Relaxed crystal structures

CsPbBr3 (Pmmn), relaxed in HSEsol:
{"group": "Pmmn", "origin": 2, "cell": {"a": 4.635, "b": 7.674, "c": 10.41}, "sites": [["Cs", "2a", 0.25, 0.25, 0.1435], ["Pb", "2b", 0.25, 0.75, 0.3868], ["Br", "2b", 0.25, 0.75, 0.111], ["Br", "4e", 0.25, 0.5067, 0.647]]}

CsPbBr3 (R-3m), relaxed in HSEsol:
{"group": "R-3m", "cell": {"a": 7.855, "c": 23.099}, "sites": [["Cs", "6c", 0, 0, 0.3747], ["Pb", "6c", 0, 0, 0.1689], ["Br", "18h", 0.8354, 0.1646, 0.252]]}

CsPbBr3 (Cmcm), relaxed in HSEsol:
{"group": "Cmcm", "cell": {"a": 4.172, "b": 16.602, "c": 11.047}, "sites": [["Cs", "4a", 0, 0, 0], ["Pb", "4c", 0, 0.7599, 0.25], ["Br", "4c", 0, 0.1276, 0.25], ["Br", "8f", 0, 0.3366, 0.0816]]}

KPbBr3 (Cmcm), relaxed in HSEsol:
{"group": "Cmcm", "cell": {"a": 4.176, "b": 15.427, "c": 10.314}, "sites": [["K", "4a", 0, 0, 0], ["Pb", "4c", 0, 0.756, 0.25], ["Br", "4c", 0, 0.1163, 0.25], ["Br", "8f", 0, 0.3439, 0.0699]]}

CsPbBr3 (Cmcm), relaxed in HSEsol:
{"group": "Cmcm", "cell": {"a": 4.619, "b": 22.393, "c": 7.654}, "sites": [["Cs", "4c", 0, 0.9135, 0.25], ["Pb", "4c", 0, 0.1945, 0.25], ["Br", "4c", 0, 0.0681, 0.25], ["Br", "8f", 0, 0.3187, 0.0086]]}
